Relaxed crystal structures

PbNi6O8 (Fm-3m), relaxed in r2SCAN+U:
{"group": "Fm-3m", "cell": {"a": 8.521}, "sites": [["Pb", "4a", 0, 0, 0], ["Ni", "24d", 0, 0.25, 0.25], ["O", "8c", 0.25, 0.25, 0.25], ["O", "24e", 0.2501, 0, 0]]}

Ni5PdO8 (Pmmm), relaxed in r2SCAN:
{"group": "Pmmm", "cell": {"a": 5.893, "b": 8.27, "c": 2.915}, "sites": [["Ni", "1a", 0, 0, 0], ["Pd", "1f", 0.5, 0.5, 0], ["Ni", "4z", 0.2476, 0.2444, 0.5], ["O", "2j", 0.2061, 0, 0.5], ["O", "2l", 0.2703, 0.5, 0.5], ["O", "2m", 0, 0.2246, 0], ["O", "2o", 0.5, 0.2592, 0]]}

Ni3O4 (Imma), relaxed in r2SCAN+U:
{"group": "Imma", "cell": {"a": 5.9, "b": 5.751, "c": 8.066}, "sites": [["Ni", "4e", 0, 0.25, 0.8762], ["Ni", "4b", 0, 0, 0.5], ["Ni", "4c", 0.25, 0.25, 0.25], ["O", "8h", 0, 0.4797, 0.2636], ["O", "8i", 0.2211, 0.25, 0.5016]]}
